Relaxed structures: P42/mnm NiF2(100) on P-4m2 InGaSb2(100) [zincblende (110)]

2 cells of NiF2(100) on 1 of InGaSb2(100), with [010] along [010]; the film is strained by +4.5% and −3.8% in the plane and +0.5% along its normal. The learned potential PET-MAD placed the film on the substrate, for up to three pairs of terminations. DFT then relaxed up to 6 Å on each side of the interface, with the rest of the substrate held and the rest of the film rigid, and the same atoms of each slab alone.

The interface (32 F, 5 Ga, 5 In, 16 Ni and 10 Sb atoms), relaxed in r2SCAN+rVV10:
68
Lattice="4.4447 0 0 0 6.3882 0 0 0 53.76" pbc="T T F"
Sb 2.215 4.46 6.812
In 4.438 5.939 7.563
Ga 2.228 3.246 9.195
Sb 0.003 1.752 9.255
In 0 0 11.472
Sb 2.222 4.681 11.472
Sb 0 1.708 13.695
Ga 2.222 3.194 13.695
In 0 0 15.917
Sb 2.222 4.681 15.917
Sb 0 1.708 18.139
Ga 2.222 3.194 18.139
In 0 0 20.362
Sb 2.222 4.681 20.362
Sb 4.437 1.68 22.645
Ga 2.216 3.18 22.581
Sb 2.172 4.703 24.786
In 4.392 0 24.937
Ga 2.224 2.924 26.744
Sb 4.441 1.592 27.252
F 2.266 3.541 28.709
F 2.205 0.08 28.93
Ni 3.151 1.69 29.625
Ni 3.088 4.984 29.777
F 4.035 3.354 30.5
F 4.04 0.138 30.606
F 1.816 1.768 31.157
F 1.799 4.926 31.22
Ni 0.907 0.165 32.048
Ni 0.876 3.333 32.029
F 4.432 1.749 32.911
F 4.428 4.941 32.911
F 2.213 0.156 33.499
F 2.202 3.342 33.491
Ni 3.1 1.749 34.363
Ni 3.1 4.943 34.363
F 3.972 0.152 35.27
F 3.972 3.347 35.27
F 1.749 1.756 35.778
F 1.749 4.95 35.778
Ni 0.878 0.156 36.684
Ni 0.878 3.35 36.684
F 0.006 1.752 37.591
F 0.006 4.946 37.591
F 2.227 0.15 38.1
F 2.227 3.344 38.1
Ni 3.1 1.749 39.007
Ni 3.1 4.943 39.007
F 3.972 0.152 39.913
F 3.972 3.347 39.913
F 1.749 1.756 40.421
F 1.749 4.95 40.421
Ni 0.878 0.156 41.327
Ni 0.878 3.35 41.327
F 4.438 1.752 42.205
F 4.438 4.946 42.205
F 2.206 0.158 42.754
F 2.206 3.352 42.754
Ni 3.102 1.754 43.628
Ni 3.102 4.948 43.628
F 4.024 0.157 44.488
F 4.024 3.351 44.488
F 1.861 1.754 45.128
F 1.861 4.948 45.128
Ni 0.807 0.156 45.977
Ni 0.807 3.35 45.977
F 0.207 1.751 46.905
F 0.207 4.945 46.905

The strained slab of P42/mnm NiF2(100) alone (32 F and 16 Ni atoms), relaxed in r2SCAN+rVV10:
48
Lattice="4.4447 0 0 0 6.3882 0 0 0 32" pbc="T T F"
F 2.364 0.149 6.966
F 2.363 3.343 6.967
Ni 3.054 1.746 7.865
Ni 3.053 4.94 7.865
F 4.038 0.148 8.71
F 4.036 3.344 8.711
F 1.786 1.749 9.346
F 1.786 4.941 9.348
Ni 0.868 0.151 10.196
Ni 0.867 3.344 10.198
F 4.412 1.746 11.07
F 4.413 4.943 11.07
F 2.192 0.15 11.645
F 2.191 3.344 11.646
Ni 3.078 1.747 12.518
Ni 3.078 4.941 12.518
F 3.95 0.15 13.424
F 3.95 3.344 13.424
F 1.727 1.753 13.932
F 1.727 4.947 13.932
Ni 0.856 0.154 14.838
Ni 0.856 3.348 14.838
F 4.428 1.749 15.745
F 4.428 4.943 15.745
F 2.205 0.147 16.254
F 2.205 3.342 16.254
Ni 3.078 1.747 17.161
Ni 3.078 4.941 17.161
F 3.95 0.15 18.068
F 3.95 3.344 18.068
F 1.727 1.753 18.576
F 1.727 4.947 18.576
Ni 0.856 0.154 19.482
Ni 0.856 3.348 19.482
F 4.415 1.75 20.359
F 4.415 4.944 20.359
F 2.184 0.155 20.908
F 2.184 3.35 20.908
Ni 3.08 1.752 21.782
Ni 3.08 4.946 21.782
F 4.002 0.155 22.642
F 4.002 3.349 22.642
F 1.839 1.752 23.282
F 1.839 4.946 23.282
Ni 0.785 0.153 24.132
Ni 0.785 3.348 24.132
F 0.184 1.749 25.059
F 0.184 4.943 25.059

The interface (32 F, 5 Ga, 5 In, 16 Ni and 10 Sb atoms), relaxed in r2SCAN+rVV10:
68
Lattice="4.4447 0 0 0 6.3882 0 0 0 53.76" pbc="T T F"
Sb 4.442 1.559 6.691
Ga 2.219 2.757 7.551
In 0.003 0.079 9.124
Sb 2.222 4.736 9.284
Sb 0 1.708 11.452
Ga 2.222 3.194 11.452
In 0 0 13.674
Sb 2.222 4.681 13.674
Sb 0 1.708 15.896
Ga 2.222 3.194 15.896
In 0 0 18.119
Sb 2.222 4.681 18.119
Sb 0 1.708 20.341
Ga 2.222 3.194 20.341
In 4.428 0.011 22.59
Sb 2.204 4.676 22.599
Sb 4.378 1.745 24.824
Ga 2.152 3.217 24.873
In 4.415 6.081 26.693
Sb 2.194 4.517 27.197
F 0.04 0.057 28.946
F 0.008 3.029 29.049
Ni 0.924 4.663 29.723
Ni 0.894 1.548 29.914
F 1.865 6.304 30.612
F 1.869 3.115 30.68
F 4.083 4.724 31.288
F 4.064 1.506 31.366
Ni 3.127 6.293 32.149
Ni 3.149 3.13 32.161
F 2.216 1.518 33.017
F 2.225 4.711 33.019
F 0.002 3.12 33.623
F 4.436 6.305 33.62
Ni 0.899 1.518 34.48
Ni 0.899 4.712 34.48
F 1.77 3.115 35.387
F 1.77 6.31 35.387
F 3.992 1.525 35.895
F 3.992 4.719 35.895
Ni 3.121 3.119 36.801
Ni 3.121 6.313 36.801
F 2.249 1.52 37.708
F 2.249 4.715 37.708
F 0.025 3.113 38.217
F 0.025 6.307 38.217
Ni 0.899 1.518 39.124
Ni 0.899 4.712 39.124
F 1.77 3.115 40.03
F 1.77 6.31 40.03
F 3.992 1.525 40.538
F 3.992 4.719 40.538
Ni 3.121 3.119 41.444
Ni 3.121 6.313 41.444
F 2.236 1.521 42.322
F 2.236 4.715 42.322
F 0.004 3.121 42.871
F 0.004 6.315 42.871
Ni 0.9 1.523 43.745
Ni 0.9 4.717 43.745
F 1.822 3.12 44.605
F 1.822 6.314 44.605
F 4.104 1.523 45.245
F 4.104 4.717 45.245
Ni 3.05 3.119 46.094
Ni 3.05 6.313 46.094
F 2.45 1.52 47.021
F 2.45 4.714 47.021
